Relaxed structures: amorphous Si31Se37Te32

A learned potential made each cell by melting and quenching, and DFT then relaxed it at 0 K.

A cell of the glass, with its volume free (37 Se, 31 Si and 32 Te atoms), relaxed in r2SCAN+rVV10:
100
Lattice="14.9809 0 0 0 14.9809 0 0 0 14.9809" pbc="T T T"
Si 9.729 9.305 0.037
Te 10.748 11.628 0.203
Te 3.026 6.354 0.413
Te 1.518 8.625 0.582
Se 1.915 14.305 0.604
Si 13.025 3.361 0.763
Se 11.326 7.858 0.821
Te 0.367 2.5 1.07
Te 11.127 1.927 1.629
Se 4.49 2.331 1.57
Si 6.57 3.287 1.639
Te 7.926 8.914 1.732
Te 13.256 13.97 1.834
Se 12.946 5.365 1.863
Se 5.783 13.723 1.94
Te 6.186 5.518 2.733
Si 10.019 7.817 2.676
Te 13.963 11.456 2.82
Si 5.586 0.82 2.9
Se 7.639 1.826 3.047
Si 1.987 9.012 3.048
Te 1.003 3.768 3.571
Se 9.988 5.675 3.554
Te 3.045 11.262 3.6
Te 10.7 11.577 3.65
Si 13.533 4.252 3.778
Te 3.438 7.279 4.11
Se 14.947 8.553 4.131
Te 12.029 2.269 4.213
Te 8.03 12.235 4.151
Si 7.915 5.82 4.509
Te 11.013 9.025 4.635
Se 0.266 14.495 4.907
Te 4.436 14.806 4.946
Se 7.296 7.946 5.074
Si 14.726 12.274 5.113
Se 4.155 3.592 5.262
Si 1.477 7.675 5.626
Si 1.788 11.315 5.812
Te 13.126 5.576 5.899
Te 8.047 4.238 6.438
Te 9.932 14.938 6.443
Te 0.806 5.385 6.53
Si 8.549 12.808 6.522
Si 3.906 1.716 6.571
Si 5.593 4.29 6.916
Te 12.948 12.056 6.901
Si 1.001 14.415 7.068
Si 6.468 7.82 7.188
Se 5.657 9.941 7.347
Se 2.65 12.837 7.332
Te 1.783 9.382 7.434
Se 9.466 10.909 7.437
Se 4.781 6.334 7.582
Se 6.65 13.394 7.644
Se 1.864 1.45 7.677
Si 14.073 13.775 8.387
Si 7.629 10.078 8.517
Te 5.287 2.438 8.568
Se 8.082 7.845 8.813
Si 10.338 0.348 8.909
Te 12.81 0.918 9.07
Si 7.597 13.195 9.716
Se 14.784 7.558 9.928
Se 11.416 9.216 9.95
Se 9.846 13.437 10.041
Se 14.267 12.325 10.181
Te 9.291 2.264 10.297
Se 7.278 11.078 10.537
Te 0.13 3.585 10.695
Se 6.231 14.619 10.847
Te 3.105 6.828 10.935
Si 12.799 7.743 11.037
Se 11.723 5.731 11.151
Se 6.779 4.941 11.277
Si 0.796 5.945 11.275
Se 2.311 13.929 11.653
Si 7.615 1.146 11.895
Si 0.137 13.33 12.047
Si 11.118 9.816 12.149
Si 13.406 4.625 12.266
Si 4.785 5.512 12.304
Se 10.932 12.011 12.618
Si 6.472 3.156 12.735
Se 9.198 8.755 12.882
Se 4.18 3.405 12.991
Se 12.986 8.828 13.035
Se 14.011 0.078 13.082
Se 14.858 5.996 13.393
Se 12.16 3.284 13.625
Se 4.802 0.192 13.746
Se 0.001 11.773 13.74
Si 3.141 13.599 13.773
Te 6.618 11.657 13.937
Te 8.659 0.045 13.964
Te 5.411 7.034 14.222
Te 3.902 11.226 14.277
Se 7.666 3.756 14.642
Si 14.803 13.789 14.838
Si 6.466 14.002 14.752

A cell of the glass, with its volume free (37 Se, 31 Si and 32 Te atoms), relaxed in r2SCAN+rVV10:
100
Lattice="15.2357 0 0 0 15.2357 0 0 0 15.2357" pbc="T T T"
Si 12.568 13.686 0.533
Si 12.439 4.907 0.615
Si 0.384 9.221 0.731
Te 8.716 10.505 0.722
Se 14.768 14.247 0.683
Se 2.065 10.808 0.832
Te 4.373 8.069 1.228
Te 14.352 3.343 1.311
Si 5.854 6.052 1.427
Te 8.299 6.599 1.464
Te 0.685 6.97 1.812
Se 13.772 9.96 1.792
Te 8.132 14.488 1.766
Te 1.721 1.641 2.443
Te 11.688 6.64 2.353
Si 9.243 12.319 2.421
Si 8.042 8.882 2.501
Te 11.713 12.748 2.71
Si 13.801 7.908 2.825
Si 0.064 15.152 2.756
Se 5.353 11.484 2.932
Si 5.774 9.229 2.954
Se 10.847 2.803 3.335
Te 4.965 4.611 3.299
Si 13.139 2.627 3.395
Te 7.173 2.992 3.523
Se 13.398 0.443 3.912
Se 0.768 13.259 3.906
Te 4.684 15.04 4.341
Te 9.392 9.24 4.62
Si 8.882 11.684 4.707
Se 13.583 4.04 5.17
Se 5.368 8.749 5.168
Si 5.378 11.032 5.177
Si 11.322 3.911 5.289
Te 13.508 8.267 5.299
Te 9.948 5.99 5.501
Te 0.523 9.827 5.667
Se 10.508 12.856 5.854
Si 1.248 14.245 5.912
Si 7.25 3.031 6.081
Se 7.112 12.208 6.083
Se 1.015 1.271 6.22
Si 3.503 13.847 6.212
Se 3.57 11.557 6.434
Si 5.48 0.871 6.478
Se 7.766 0.864 6.644
Se 5.066 3.116 6.785
Si 8.919 4.363 7.103
Se 10.649 2.848 7.219
Te 1.81 8.191 7.473
Te 15.152 13.316 7.847
Si 10.573 12.014 7.992
Se 4.407 14.892 8.054
Si 0.195 0.536 8.226
Se 12.488 10.865 8.518
Se 9.033 10.41 8.555
Se 13.54 1.682 8.869
Se 11.547 7.451 9.092
Te 10.351 14.23 9.179
Te 8.066 5.277 9.287
Te 4.353 6.438 9.286
Te 5.598 8.886 9.359
Si 10.921 9.602 9.609
Te 1.341 9.444 9.883
Se 1.548 1.013 10.023
Se 4.341 12.305 10.141
Si 10.26 5.984 10.321
Se 0.167 4.54 10.398
Si 3.71 10.134 10.431
Si 14.954 2.29 10.539
Se 11.567 4.193 10.931
Te 12.328 14.029 11.066
Se 3.748 3.541 11.16
Si 4.287 5.69 11.681
Si 1.731 4.297 12.009
Te 10.965 9.923 12.118
Si 3.729 12.981 12.243
Se 9.71 6.76 12.389
Te 3.959 0.219 12.462
Se 1.5 12.439 12.58
Si 11.239 12.398 12.62
Se 6.231 5.919 12.822
Se 2.402 6.337 12.814
Te 14.127 1.846 12.866
Si 11.262 5.166 12.988
Te 4.095 9.618 12.966
Se 9.147 12.911 13.431
Se 1.126 2.846 13.667
Se 0.125 9.126 13.667
Te 7.815 1.276 13.815
Si 1.852 10.569 13.817
Se 5.15 12.065 13.798
Se 13.185 5.965 13.918
Se 12.861 12.061 14.187
Te 5.633 14.936 14.642
Te 5.425 4.454 14.796
Si 9.35 14.758 14.784
Te 10.307 3.844 14.882
Se 11.466 0.337 15.029

A cell of the glass, with its volume free (37 Se, 31 Si and 32 Te atoms), relaxed in r2SCAN+rVV10:
100
Lattice="14.8336 0 0 0 14.8336 0 0 0 14.8336" pbc="T T T"
Se 2.497 14.41 0.102
Si 7.878 6.233 0.473
Te 4.354 2.949 0.881
Te 14.078 12.457 0.975
Se 10.896 2.32 1.103
Si 6.814 3.522 1.124
Se 9.947 6.982 1.14
Te 1.166 1.268 1.566
Se 1.009 10.754 1.887
Te 11.263 10.293 1.991
Se 9.404 13.647 1.984
Se 6.585 5.533 2.221
Se 7.16 9.389 2.155
Se 7.378 1.704 2.419
Si 9.6 1.05 2.524
Si 9.337 8.742 2.511
Se 4.972 12.965 2.795
Se 3.877 9.582 3.035
Te 2.233 6.619 3.154
Si 10.967 12.483 3.25
Te 13.211 13.628 3.346
Te 14.083 3.512 3.587
Si 4.63 11.28 4.319
Se 12.553 7.056 4.367
Si 7.016 8.889 4.399
Te 1.728 4.288 4.527
Se 3.008 1.003 4.738
Se 9.149 8.174 4.733
Si 4.354 14.007 4.727
Te 10.196 4.156 4.755
Si 3.631 8.053 4.762
Te 10.407 1.383 4.911
Si 12.598 4.87 5.116
Se 5.725 7.187 5.189
Se 5.421 3.784 5.253
Se 6.457 10.749 5.586
Te 9.927 12.435 5.563
Se 6.25 14.832 5.72
Se 3.252 12.316 5.795
Te 13.71 10.365 5.869
Si 4.793 1.709 5.982
Si 12.868 8.03 6.425
Te 2.52 8.976 6.725
Si 12.012 11.92 6.917
Si 13.534 4.904 7.323
Se 13.164 13.894 7.304
Si 5.243 4.145 7.504
Se 14.59 6.938 7.464
Te 10.763 7.603 7.762
Te 0.531 3.282 7.938
Se 4.441 2.114 8.193
Se 7.227 4.882 8.329
Se 3.825 5.75 8.3
Te 8.731 11.053 8.652
Si 11.242 11.111 8.984
Te 1.069 11.764 9.044
Te 11.865 4.346 9.146
Se 10.111 0.458 9.176
Si 12.246 14.452 9.346
Si 5.662 5.967 9.62
Si 11.546 8.937 9.74
Te 3.306 10.304 9.716
Si 13.852 3.046 9.96
Te 6.145 13.413 10.002
Se 6.208 8.108 10.198
Te 2.056 13.988 10.414
Se 13.765 0.809 10.519
Se 13.464 8.14 10.72
Te 12.158 12.468 10.868
Si 4.004 12.467 10.974
Se 7.575 2.003 11.091
Si 9.638 1.074 11.34
Te 8.191 10.699 11.335
Te 1.599 5.729 11.541
Si 9.976 8.882 11.467
Te 9.42 6.4 11.604
Se 5.612 5.04 11.713
Si 6.211 0.326 11.794
Se 4.195 1.374 11.984
Si 0.021 3.848 11.998
Si 6.968 6.854 11.996
Se 10.975 2.715 12.214
Se 1.221 1.995 12.688
Si 13.261 9.167 12.784
Te 0.159 11.04 12.873
Se 9.747 14.403 13.093
Se 11.115 9.809 13.227
Te 4.131 11.876 13.334
Si 11.143 1.2 13.933
Se 13.109 0.059 13.972
Se 6.765 7.849 14.037
Te 13.545 4.115 14.195
Se 8.159 4.221 14.233
Te 2.533 5.89 14.177
Te 3.185 8.528 14.202
Te 6.476 14.424 14.221
Si 4.288 0.882 14.269
Si 14.561 1.813 14.405
Te 13.972 7.777 14.744
Si 0.934 9.544 14.789

A cell of the glass, with its volume free (37 Se, 31 Si and 32 Te atoms), relaxed in r2SCAN+rVV10:
100
Lattice="15.1378 0 0 0 15.1378 0 0 0 15.1378" pbc="T T T"
Se 5.841 3.649 0.167
Si 8.212 14.391 0.185
Te 10.727 14.154 0.356
Si 13.643 2.679 0.475
Si 13.876 6.076 0.537
Se 0.147 4.278 0.556
Se 3.678 13.567 0.606
Se 3.484 5.959 0.936
Te 9.726 3.2 1.399
Se 7.149 6.971 1.359
Te 12.575 10.57 1.489
Si 5.791 13.42 1.518
Se 6.992 0.235 1.828
Te 0.071 13.49 1.762
Se 2.129 1.415 1.921
Si 14.181 8.665 1.867
Si 5.072 6.858 2.364
Si 2.418 14.287 2.371
Se 13.237 6.724 2.644
Te 13.275 1.687 2.788
Se 4.311 8.869 3.08
Si 14.274 11.552 3.076
Se 7.383 3.113 3.442
Si 0.583 1.921 3.543
Te 0.682 9.634 3.506
Te 5.623 12.195 3.666
Se 5.217 5.766 4.372
Te 9.977 0.015 4.489
Te 11.171 3.843 4.547
Te 1.109 4.178 4.547
Te 3.673 14.003 4.555
Si 8.963 2.389 4.728
Se 11.6 9.048 4.989
Si 4.556 7.834 5.143
Te 13.213 12.677 5.091
Te 0.887 0.418 5.569
Te 9.599 5.596 6.083
Se 2.645 7.509 6.385
Te 6.256 9.141 6.437
Si 12.646 10.582 6.365
Si 1.564 2.696 6.535
Si 11.251 7.498 6.625
Se 7.968 2.72 6.798
Si 9.865 14.714 6.953
Te 4.096 11.003 7.158
Se 3.703 2.991 7.29
Se 14.363 9.449 7.276
Se 7.957 13.493 7.36
Te 13.148 6.091 7.481
Se 1.587 12.444 7.848
Si 9.492 1.598 7.999
Se 14.943 3.163 7.957
Si 11.091 4.774 8.125
Se 9.787 8.447 8.146
Se 11.564 2.556 8.24
Si 3.277 8.856 8.17
Te 10.93 11.256 8.246
Te 11.901 13.881 8.239
Si 0.406 10.826 8.73
Se 5.15 15.02 9.143
Si 7.342 14.438 9.344
Si 3.232 3.526 9.499
Se 1.877 5.366 9.509
Te 5.096 7.756 9.532
Se 1.605 9.13 9.719
Se 8.674 1.049 10.029
Si 0.064 2.308 10.076
Se 10.13 5.265 10.117
Si 10.347 7.554 10.241
Se 13.845 0.545 10.624
Te 2.313 1.428 10.573
Si 12.129 10.567 10.641
Te 12.753 8.17 10.702
Te 14.237 11.89 10.68
Se 4.932 4.237 10.832
Si 3.613 6.149 10.831
Se 7.22 13.003 11.139
Si 5.178 14.04 11.24
Te 3.265 12.389 11.362
Se 14.461 3.895 11.541
Te 8.738 8.466 11.772
Te 10.3 11.22 12.243
Si 13.463 1.987 12.337
Te 4.708 10.368 12.479
Te 11.031 2.47 12.628
Se 2.247 6.631 12.66
Te 11.16 13.944 12.787
Te 5.17 0.678 13.081
Se 5.679 7.005 13.118
Te 7.94 0.867 13.267
Se 8.477 4.935 13.406
Se 14.373 1.03 14.207
Se 12.118 5.784 14.257
Si 3.708 7.374 14.258
Si 7.981 3.102 14.71
Si 6.699 5.686 14.658
Si 11.6 3.606 14.805
Se 15.036 7.916 15.005
Te 3.605 9.798 14.98
Se 7.088 12.43 15.017

A cell of the glass, with its volume free (37 Se, 31 Si and 32 Te atoms), relaxed in r2SCAN+rVV10:
100
Lattice="14.9936 0 0 0 14.9936 0 0 0 14.9936" pbc="T T T"
Se 11.115 13.008 0.017
Te 12.361 3.547 0.142
Si 4.151 3.769 0.16
Se 1.707 12.984 0.659
Si 10.798 1.734 0.859
Te 4.474 6.043 1.179
Te 8.523 2.745 1.299
Si 5.203 10.256 1.414
Se 5.3 12.517 1.512
Te 12.636 7.168 1.683
Se 4.073 2.489 2.046
Se 7.016 9.05 2.135
Te 0.361 1.399 2.171
Si 3.13 12.165 2.234
Si 11.88 4.861 2.258
Se 3.237 9.872 2.472
Si 0.725 13.935 2.529
Te 14.59 10.389 2.621
Se 11.391 0.684 2.846
Te 13.46 12.89 2.818
Te 9.456 4.718 3.008
Si 4.002 4.526 3.149
Si 13.324 1.627 3.683
Te 10.631 9.691 3.784
Se 1.913 4.898 3.978
Se 2.362 13.28 4.055
Se 13.881 7.23 4.218
Te 13.161 4.038 4.34
Si 13.08 9.375 4.344
Se 7.667 0.306 4.532
Se 7.356 11.543 4.622
Se 5.696 4.643 4.664
Se 7.415 7.954 5.445
Se 4.18 1.208 5.688
Se 3.649 7.935 5.742
Si 8.185 13.406 5.698
Se 10.467 13.35 5.742
Te 13.735 0.239 5.793
Si 2.264 6.091 5.937
Si 10.781 11.075 5.903
Si 4.859 3.302 6.341
Si 7.534 10.051 6.348
Si 6.343 0.769 6.355
Te 13.153 10.597 6.562
Te 0.101 6.889 6.807
Si 5.625 7.848 6.885
Te 14.84 2.268 7.304
Te 10.006 6.411 7.416
Se 6.762 2.732 7.473
Se 9.379 10.408 7.618
Te 2.988 4.403 7.654
Se 5.77 9.97 7.793
Te 6.935 13.833 7.851
Se 10.919 2.394 8.327
Te 1.833 11.84 8.333
Te 5.892 6.041 8.621
Si 13.069 2.79 9.041
Si 10.703 4.593 8.991
Si 8.298 6.557 9.279
Se 12.863 5.005 9.598
Se 2.934 8.456 9.765
Se 13.397 13.475 9.855
Te 14.145 8.882 9.956
Si 1.355 10.095 10.087
Te 3.042 13.452 10.248
Se 1.483 0.5 10.464
Se 3.978 2.958 10.609
Se 9.027 4.79 10.574
Te 7.966 8.622 10.725
Se 10.857 11.031 10.865
Se 1.091 5.4 11.13
Se 13.645 2.131 11.194
Si 14.423 14.969 11.233
Se 7.126 1.282 11.254
Si 11.779 13.043 11.412
Te 7.458 12.389 11.487
Si 2.402 7.238 11.617
Te 10.327 0.093 11.744
Si 12.59 9.768 11.752
Si 2.911 4.391 12.046
Te 5.013 11.26 12.085
Si 5.206 1.987 12.247
Te 11.747 7.454 12.275
Se 4.295 6.175 12.368
Te 1.772 11.084 12.385
Si 9.386 8.113 12.743
Si 6.788 14.494 12.674
Te 4.319 14.817 13.212
Te 1.295 8.549 13.469
Si 12.766 12.799 13.468
Se 14.396 14.419 13.482
Se 5.971 3.453 13.813
Se 13.344 10.608 13.76
Se 2.242 3.33 13.97
Te 5.179 9.198 14.05
Se 9.172 10.011 14.071
Te 8.356 6.409 14.323
Si 10.199 14.975 14.308
Si 7.588 8.677 14.953
Te 7.773 14.743 14.991

A cell of the glass, with its volume free (37 Se, 31 Si and 32 Te atoms), relaxed in r2SCAN+rVV10:
100
Lattice="15.1352 0 0 0 15.1352 0 0 0 15.1352" pbc="T T T"
Te 9.675 2.796 0.182
Si 2.231 2.661 0.372
Se 1.161 4.672 0.723
Se 15.002 9.213 0.733
Se 6.064 11.604 0.676
Se 4.476 2.909 0.811
Si 5.155 0.726 1.066
Se 8.998 7.78 1.314
Si 12.835 8.903 1.464
Si 10.545 6.042 1.588
Si 12.568 12.68 1.999
Te 7.464 0.773 2.064
Se 1.325 1.442 2.05
Te 15.035 13.184 2.122
Se 13.084 3.138 2.347
Si 0.215 3.424 2.375
Se 4.042 14.331 2.409
Te 9.486 4.065 2.736
Se 5.659 7.594 2.733
Te 11.137 14.697 2.661
Te 12.629 6.805 2.834
Te 11.843 10.54 3.081
Si 7.877 7.77 3.299
Se 3.744 10.564 3.889
Te 6.321 1.731 4.42
Te 8.546 11.826 4.439
Se 0.488 4.223 4.508
Si 4.575 15.048 4.523
Si 13.607 3.141 4.571
Si 4.816 8.65 4.575
Te 0.106 10.298 4.778
Si 11.943 0.146 4.977
Te 8.662 5.995 4.973
Si 8.204 9.381 4.973
Se 14.034 0.983 5.245
Te 2.393 0.942 5.405
Te 1.264 13.49 5.405
Se 3.05 7.611 5.62
Si 2.438 9.827 5.616
Te 10.288 1.869 5.867
Te 10.174 8.156 5.977
Se 5.11 13.363 5.983
Te 12.001 4.085 6.212
Se 6.33 9.011 6.251
Te 12.223 13.168 6.323
Si 9.804 12.525 6.526
Te 13.737 9.665 7.01
Si 3.095 13.077 7.094
Te 14.126 6.973 7.274
Te 8.374 14.461 7.272
Se 5.248 1.602 7.616
Si 2.932 1.304 7.94
Te 2.951 10.722 7.92
Se 4.782 5.371 8.123
Te 10.009 10.81 8.376
Te 1.509 3.066 8.605
Te 8.224 3.372 8.676
Si 5.702 3.421 8.894
Se 2.787 14.355 8.953
Se 11.377 1.133 9.227
Si 9.689 14.725 9.401
Te 0.623 6.873 9.463
Te 7.949 7.422 9.46
Si 5.65 6.499 9.917
Si 10.735 12.649 9.983
Te 11.334 5.108 10.118
Si 8.821 5.221 10.307
Se 12.977 13.062 10.28
Se 4.304 8.275 10.434
Te 11.698 7.809 10.647
Si 12.492 0.074 10.936
Se 8.063 -0.001 10.979
Se 4.987 2.89 10.985
Se 14.408 1.331 11.087
Si 14.139 7.697 11.215
Si 5.665 4.937 11.74
Se 14.383 9.85 12.034
Se 9.866 11.932 11.969
Se 6.082 12.113 12.31
Si 9.425 14.105 12.499
Te 7.991 4.859 12.672
Si 4.498 8.018 12.71
Se 11.27 0.262 12.873
Si 0.112 0.744 13.141
Se 14.625 6.538 13.127
Se 2.047 1.992 13.305
Se 0.541 13.625 13.29
Te 3.905 5.685 13.374
Se 6.587 8.559 13.516
Te 3.091 9.822 13.72
Si 13.99 8.6 13.919
Si 5.509 10.528 13.873
Se 4.971 14.947 14.124
Si 6.464 13.229 14.244
Te 11.229 5.006 14.536
Se 11.788 8.703 14.563
Se 8.595 14.012 14.632
Se 13.795 1.027 14.847
Se 12.333 12.58 14.859
Si 14.2 13.901 14.999
